Relaxed structures from a DFT study of these cases:
- solid Os(C6H8)(C6H6) (C6H8 has SMILES C1=CCCC=C1); molecular crystal, 4 formula units per primitive cell, hypothetical packing copied from the Ru analogue
- gaseous Os(C6H8)(C6H6) (C6H8 has SMILES C1=CCCC=C1); 4 formula units per primitive cell, hypothetical packing copied from the Ru analogue

They can include metastable forms, forms that only their symmetry keeps from distorting, and reference structures, such as a clean host or a free molecule. Many lattices were held, and may come from another functional.

The crystal (Os(C6H8)(C6H6)), relaxed in rev-vdW-DF2 with the lattice free:
{"group": "P2_12_12_1", "cell": {"a": 5.883, "b": 7.939, "c": 19.773}, "sites": [["C", "4a", 0.0038, 0.5388, 0.0619], ["C", "4a", 0.0064, 0.3229, 0.7128], ["C", "4a", 0.0443, 0.9139, 0.388], ["C", "4a", 0.0549, 0.2155, 0.6567], ["C", "4a", 0.0926, 0.1709, 0.951], ["C", "4a", 0.1166, 0.2903, 0.2807], ["C", "4a", 0.1177, 0.6018, 0.8666], ["C", "4a", 0.1372, 0.0318, 0.0034], ["C", "4a", 0.1671, 0.4055, 0.3342], ["C", "4a", 0.1951, 0.0956, 0.4747], ["C", "4a", 0.2097, 0.8187, 0.755], ["C", "4a", 0.2172, 0.1312, 0.8853], ["H", "4a", 0.0219, 0.4659, 0.4833], ["H", "4a", 0.0365, 0.4902, 0.354], ["H", "4a", 0.0521, 0.7903, 0.2424], ["H", "4a", 0.0853, 0.5241, 0.9111], ["H", "4a", 0.0872, 0.3685, 0.1466], ["H", "4a", 0.0908, 0.6819, 0.5596], ["H", "4a", 0.1325, 0.4158, 0.729], ["H", "4a", 0.1471, 0.295, 0.9709], ["H", "4a", 0.1643, 0.208, 0.8419], ["H", "4a", 0.168, 0.2074, 0.5064], ["H", "4a", 0.1741, 0.592, 0.0561], ["H", "4a", 0.2027, 0.0861, 0.0513], ["H", "4a", 0.2196, 0.2226, 0.6315], ["H", "4a", 0.246, 0.9063, 0.7139], ["Os", "4a", 0.2438, 0.1367, 0.367]]}

A free molecule (12 C, 14 H and 1 Os atoms), relaxed in rev-vdW-DF2:
27
pbc="F F F"
H -1.516 -3.085 -1.131
H -1.394 -1.676 -2.194
H 0.804 -3.32 -1.191
H 0.912 -1.912 -2.256
H -2.472 -0.882 -0.103
H 2.236 -1.356 -0.23
H -1.379 -1.336 2.15
H 1.197 -1.595 2.08
H 2.425 1.894 1.451
H 0.277 2.081 2.765
H 2.341 1.756 -1.047
H -1.924 2.335 1.555
H 0.142 1.932 -2.269
H -1.988 2.196 -0.943
C -1.02 -2.102 -1.249
C 0.51 -2.257 -1.289
C -1.416 -1.18 -0.101
C 1.143 -1.439 -0.171
C -0.827 -1.384 1.207
C 0.597 -1.527 1.169
C 1.472 2.007 0.931
C 0.253 2.092 1.674
C 1.423 1.934 -0.485
C -0.993 2.257 0.99
C 0.176 2.013 -1.184
C -1.027 2.183 -0.427
Os 0.045 0.369 0.299

A free molecule (12 C, 14 H and 1 Os atoms), relaxed in rev-vdW-DF2:
27
pbc="F F F"
H -0.321 -2.012 -2.992
H -1.216 -2.404 -1.517
H -1.601 -0.08 -3.245
H -2.489 -0.482 -1.77
H 1.165 -2.195 -0.85
H -1.433 1.727 -1.364
H 2.486 -0.108 -1.458
H 1.063 2.04 -1.74
H 2.714 0.555 2.12
H 1.583 -1.686 2.255
H 1.33 2.644 1.846
H -0.933 -1.842 2.204
H -1.174 2.476 1.709
H -2.31 0.237 1.931
C -0.631 -1.609 -2.008
C -1.475 -0.334 -2.175
C 0.599 -1.308 -1.162
C -0.813 0.824 -1.441
C 1.393 -0.132 -1.45
C 0.607 1.056 -1.606
C 1.624 0.495 2.117
C 0.984 -0.775 2.2
C 0.843 1.675 1.962
C -0.448 -0.866 2.173
C -0.578 1.581 1.891
C -1.225 0.308 2.019
Os 0.256 0.216 0.35
